Relaxed crystal structures

Ta3Ge (I-4), relaxed in r2SCAN+rVV10:
{"group": "I-4", "cell": {"a": 10.324, "c": 5.145}, "sites": [["Ta", "8g", 0.0148, 0.1442, 0.2392], ["Ta", "8g", 0.0839, 0.5987, 0.0205], ["Ta", "8g", 0.1897, 0.7149, 0.4904], ["Ge", "8g", 0.0267, 0.2092, 0.7357]]}

Ta3Ge (Pm-3n), relaxed in r2SCAN+rVV10:
{"group": "Pm-3n", "cell": {"a": 5.132}, "sites": [["Ta", "6c", 0.25, 0, 0.5], ["Ge", "2a", 0, 0, 0]]}

TaGe2 (P6222), relaxed in r2SCAN+rVV10:
{"group": "P6_222", "cell": {"a": 4.956, "c": 6.723}, "sites": [["Ta", "3d", 0.5, 0, 0.5], ["Ge", "6j", 0.1634, 0.3268, 0.5]]}

Ta2Ge (I4/mcm), relaxed in r2SCAN+rVV10:
{"group": "I4/mcm", "cell": {"a": 6.18, "c": 5.216}, "sites": [["Ta", "8h", 0.1604, 0.6604, 0], ["Ge", "4a", 0, 0, 0.25]]}

TaGe (Pnma), relaxed in r2SCAN+rVV10:
{"group": "Pnma", "cell": {"a": 6.104, "b": 4.317, "c": 4.99}, "sites": [["Ta", "4c", 0.1842, 0.25, 0.1578], ["Ge", "4c", 0.0453, 0.25, 0.6633]]}

TiGe (Pnma), no spin, relaxed in r2SCAN+rVV10:
{"group": "Pnma", "cell": {"a": 6.664, "b": 3.724, "c": 5.096}, "sites": [["Ti", "4c", 0.1771, 0.25, 0.1341], ["Ge", "4c", 0.0501, 0.25, 0.6595]]}

TaGe2 (Pnma), relaxed in r2SCAN+rVV10:
{"group": "Pnma", "cell": {"a": 6.467, "b": 3.473, "c": 8.916}, "sites": [["Ta", "4c", 0.2445, 0.25, 0.3283], ["Ge", "4c", 0.0789, 0.25, 0.6307], ["Ge", "4c", 0.1298, 0.25, 0.0429]]}

TaGe2 (I4/mmm), relaxed in r2SCAN+rVV10:
{"group": "I4/mmm", "cell": {"a": 3.368, "c": 8.437}, "sites": [["Ta", "2a", 0, 0, 0], ["Ge", "4e", 0, 0, 0.336]]}

TaGe2 (Cmcm), relaxed in r2SCAN+rVV10:
{"group": "Cmcm", "cell": {"a": 3.678, "b": 14.664, "c": 3.671}, "sites": [["Ta", "4c", 0, 0.112, 0.25], ["Ge", "4c", 0, 0.7498, 0.25], ["Ge", "4c", 0, 0.4372, 0.25]]}

TaGe2 (Fddd), relaxed in r2SCAN+rVV10:
{"group": "Fddd", "origin": 2, "cell": {"a": 5.222, "b": 9.731, "c": 16.902}, "sites": [["Ta", "16g", 0.125, 0.125, 0.5042], ["Ge", "16g", 0.125, 0.125, 0.0444], ["Ge", "16f", 0.125, 0.4384, 0.125]]}

TaGe2 (I4/mcm), relaxed in r2SCAN+rVV10:
{"group": "I4/mcm", "cell": {"a": 6.29, "c": 5.401}, "sites": [["Ta", "4a", 0, 0, 0.25], ["Ge", "8h", 0.1513, 0.6513, 0]]}
